Relaxed surfaces of Pt2Ga3Ge (Pn-3m)

Miller indices refer to the conventional cell with roughly a = 5.9 Å. A slab's termination, or an adsorbate's site, needn't be the most stable one. Unless it was free, the lattice is the bulk crystal's, which may come from another functional.

A (111) slab (18 Ga, 6 Ge and 12 Pt atoms), relaxed in r2SCAN:
36
Lattice="8.4182 0 0 4.2091 7.2904 0 0 0 22.8118" pbc="T T F"
Ge 4.209 2.43 7.192
Ga 8.418 2.414 7.31
Ga 6.299 6.084 7.31
Ga 10.537 6.084 7.31
Pt 4.209 0.01 7.997
Pt 2.113 3.64 7.997
Pt 6.305 3.64 7.997
Pt 0 0 8.063
Ga 2.127 1.228 8.811
Ga 6.291 1.228 8.811
Ga 4.209 4.834 8.811
Ge 8.418 4.86 8.782
Ge 0 0 10.62
Ga 6.323 3.651 10.553
Ga 10.514 3.651 10.553
Ga 8.418 7.28 10.553
Pt 2.105 1.215 11.406
Pt 6.314 1.215 11.406
Pt 4.209 4.86 11.406
Pt 8.418 4.86 11.406
Ge 4.209 2.43 12.192
Ga 8.418 2.441 12.259
Ga 6.323 6.07 12.259
Ga 10.514 6.07 12.259
Ga 2.082 1.202 14.001
Ga 6.336 1.202 14.001
Ga 4.209 4.886 14.001
Ge 8.418 4.86 14.03
Pt 4.209 2.43 14.748
Pt 8.418 2.42 14.815
Pt 6.305 6.08 14.815
Pt 10.532 6.08 14.815
Ga 4.209 0.017 15.502
Ga 2.119 3.637 15.502
Ga 6.299 3.637 15.502
Ge 0 0 15.62

A (221) slab (36 Ga, 12 Ge and 24 Pt atoms), relaxed in r2SCAN with the first 28 atoms held:
72
Lattice="8.4182 0 0 4.2091 12.6274 0 0 0 26.1252" pbc="T T F"
Ge 4.209 4.209 11.078
Ga 8.418 4.209 11.078
Ga 6.314 10.523 11.078
Ga 10.523 10.523 11.078
Pt 4.209 11.926 11.574
Pt 8.418 11.926 11.574
Ga 2.105 0.702 12.071
Ga 6.314 0.702 12.071
Ga 4.209 7.015 12.071
Ge 8.418 7.015 12.071
Pt 6.314 8.418 12.567
Pt 10.523 8.418 12.567
Ga 2.105 3.508 13.063
Ga 6.314 3.508 13.063
Ge 4.209 9.821 13.063
Ga 8.418 9.821 13.063
Pt 4.209 4.911 13.559
Pt 8.418 4.911 13.559
Ga 0 0 14.055
Ge 4.209 0 14.055
Ga 2.105 6.314 14.055
Ga 6.314 6.314 14.055
Pt 2.105 1.403 14.551
Pt 6.314 1.403 14.551
Ga 4.209 2.806 15.047
Ge 8.418 2.806 15.047
Ga 6.314 9.12 15.047
Ga 10.523 9.12 15.047
Ga 6.3 12.027 7.376
Ga 10.536 12.03 7.381
Pt 4.208 0.73 7.79
Pt 8.418 0.766 7.789
Ga 2.112 2.208 8.063
Ga 6.302 2.213 8.058
Ge 4.211 8.42 8.202
Ga 8.419 8.413 8.263
Pt 6.306 9.797 8.631
Pt 10.532 9.795 8.632
Ga 2.09 4.916 9.025
Ga 6.326 4.914 9.018
Ga 4.209 11.181 9.105
Ge 8.418 11.168 9.107
Pt 4.209 6.274 9.567
Pt 8.417 6.269 9.588
Ga 6.291 7.661 10.073
Ga 10.545 7.659 10.073
Ga 4.208 1.445 10.164
Ge 8.418 1.451 10.167
Pt 2.102 2.812 10.601
Pt 6.315 2.811 10.6
Pt 4.21 10.529 15.495
Pt 8.419 10.517 15.488
Ga 6.3 11.879 15.985
Ga 10.541 11.879 15.983
Ge 4.21 5.646 16.072
Ga 8.42 5.66 16.065
Pt 6.304 7.062 16.561
Pt 10.534 7.063 16.559
Ga 2.146 2.034 17.049
Ga 6.275 2.036 17.047
Ge 8.417 8.399 17.115
Ga 4.21 8.461 17.105
Pt 8.419 3.448 17.483
Pt 4.209 3.461 17.508
Ga 2.087 4.841 17.834
Ga 6.329 4.84 17.834
Ga 8.42 11.075 18
Ge 4.21 11.071 18.096
Pt 6.323 12.486 18.389
Pt 10.512 12.488 18.387
Ga 8.416 1.248 18.728
Ge 4.208 1.277 18.869

A (110) slab (18 Ga, 6 Ge and 12 Pt atoms), relaxed in r2SCAN with the first 12 atoms held:
36
Lattice="5.9526 0 0 0 8.4182 0 0 0 24.7428" pbc="T T F"
Pt 1.488 0 11.319
Ga 0 2.105 11.319
Ga 2.976 2.105 11.319
Pt 1.488 4.209 11.319
Ga 0 6.314 11.319
Ga 2.976 6.314 11.319
Ge 0 0 13.424
Ga 2.976 0 13.424
Pt 4.464 2.105 13.424
Ga 0 4.209 13.424
Ge 2.976 4.209 13.424
Pt 4.464 6.314 13.424
Ga 0.048 2.083 7.132
Ga 2.928 2.126 7.132
Ga 0.048 6.336 7.132
Ga 2.928 6.292 7.132
Pt 1.513 0 7.212
Pt 1.463 4.209 7.212
Ge 3.005 0 9.238
Ga 5.945 0 9.233
Pt 4.464 2.105 9.196
Ga 2.984 4.209 9.233
Ge 5.924 4.209 9.238
Pt 4.464 6.314 9.196
Pt 1.494 0 15.542
Ga 0.004 2.133 15.517
Ga 2.973 2.076 15.517
Pt 1.482 4.209 15.542
Ga 0.004 6.285 15.517
Ga 2.973 6.342 15.517
Ga 5.873 0 17.51
Ga 3.056 4.209 17.51
Ge 3.04 0 17.643
Pt 4.464 2.105 17.566
Ge 5.889 4.209 17.643
Pt 4.464 6.314 17.566

A (211) slab (30 Ga, 10 Ge and 20 Pt atoms), relaxed in r2SCAN:
60
Lattice="8.4182 0 0 0 10.3102 0 0 0 26.3707" pbc="T T F"
Pt 2.153 6.258 7.403
Ga 2.082 8.69 7.423
Ga 6.34 8.501 7.479
Ge 4.369 6.874 8.226
Ga 8.32 6.839 8.27
Ga 0.003 1.719 8.434
Ge 4.187 1.737 8.406
Pt 4.238 9.506 8.396
Pt 8.386 9.5 8.458
Ga 6.329 5.197 9.276
Pt 6.295 2.671 9.508
Pt 2.108 2.591 9.565
Ga 2.09 5.1 9.555
Ga 2.124 0.045 9.651
Ga 6.284 0.103 9.656
Ga 4.211 3.452 10.744
Ge 8.403 3.465 10.739
Pt 4.243 6.006 10.664
Pt 8.388 6.024 10.738
Ga 4.211 8.571 10.751
Ge 8.401 8.583 10.815
Ga 6.305 1.76 11.944
Ga 2.133 6.85 11.897
Ga 6.283 6.9 11.915
Ga 2.089 1.718 11.975
Pt 2.118 9.417 12.044
Pt 6.294 9.478 12.058
Ge 4.2 5.148 13.138
Ga 0.008 0.003 13.217
Ge 4.2 0.007 13.233
Pt 4.195 2.578 13.185
Pt 8.408 2.578 13.185
Ga 0.008 5.152 13.153
Pt 2.118 6.048 14.327
Pt 6.294 5.987 14.312
Ga 2.089 3.437 14.395
Ga 6.305 3.395 14.427
Ga 2.133 8.615 14.474
Ga 6.283 8.566 14.456
Ga 4.211 1.703 15.627
Ge 8.403 1.69 15.632
Ga 4.211 6.894 15.619
Ge 8.401 6.882 15.555
Pt 8.388 9.441 15.632
Pt 4.243 9.459 15.706
Ga 2.124 5.11 16.719
Ga 6.284 5.052 16.715
Ga 2.09 0.055 16.816
Pt 2.108 2.565 16.806
Pt 6.295 2.485 16.863
Ga 6.329 10.268 17.095
Ga 0.003 3.437 17.936
Pt 8.386 5.965 17.912
Ge 4.187 3.418 17.964
Pt 4.238 5.96 17.974
Ge 4.369 8.591 18.144
Ga 8.32 8.626 18.101
Ga 2.082 6.775 18.948
Ga 6.34 6.965 18.891
Pt 2.153 9.207 18.968
